Relaxed structures from a DFT study of the aqueous cleavage of the Ti-N bond of Ti(OH)3-NHTi(OH)3 (a cluster model of the oxidised surface of a nitride of Ti) by OH⁻; 3 further explicit waters, hydrolysis

They can include metastable forms and fragments. Learned potentials proposed many of the starting structures.

The reactants' complex (14 H, 1 N, 10 O and 2 Ti atoms, charge -1, singlet), relaxed in B3LYP-D4 in a continuum of water:
27
pbc="F F F"
O 1.24 -1.259 0.881
Ti 1.61 0.552 0.626
O 1.959 1.351 2.281
O 2.722 0.815 -0.6
N -0.157 1.367 -0.032
Ti -1.689 -0.018 -0.658
O -1.378 -0.676 1.441
O -1.801 -1.921 -0.954
O -1.182 0.325 -2.468
O -3.162 0.709 -0.404
O -0.663 1.202 3.319
O 1.444 -0.363 -2.862
O 0.795 -2.7 -1.44
H 1.217 -1.865 0.1
H 2.631 2.022 2.471
H -0.502 -1.132 1.416
H -0.006 2.031 -0.795
H -1.249 0.033 2.122
H -2.279 -2.471 -0.316
H -1.553 1.081 -2.945
H -0.542 1.91 0.748
H -1.1 2.061 3.218
H 0.277 1.367 3.073
H 0.513 -0.038 -2.766
H 1.94 0.089 -2.144
H 1.083 -1.956 -2.018
H -0.167 -2.516 -1.292

The products' complex (14 H, 1 N, 10 O and 2 Ti atoms, charge -1, singlet), relaxed in B3LYP-D4 in a continuum of water:
27
pbc="F F F"
O -0.829 0.19 1.929
Ti -0.457 1.798 1.121
O -0.886 3.239 2.2
O -1.152 1.881 -0.405
N 1.63 1.832 0.752
Ti 1.188 -1.306 -1.602
O 2.133 -1.916 -3.103
O -0.022 -0.014 -2.159
O 2.244 -0.703 -0.42
O -2.055 -1.721 0.447
O -3.282 0.279 -1.059
O 1.601 -1.28 2.216
O 0.176 -2.729 -0.849
H -1.292 -0.534 1.422
H -1.335 4.034 1.873
H 1.91 2.606 0.142
H 1.913 0.943 0.284
H 3.101 -1.906 -3.138
H -0.369 0.69 -1.568
H 2.182 1.912 1.612
H -1.297 -2.087 -0.07
H -2.544 0.91 -0.87
H -3.247 0.136 -2.017
H 0.758 -0.782 2.252
H 1.893 -1.139 1.285
H -2.526 -1.113 -0.168
H 0.56 -3.22 -0.107
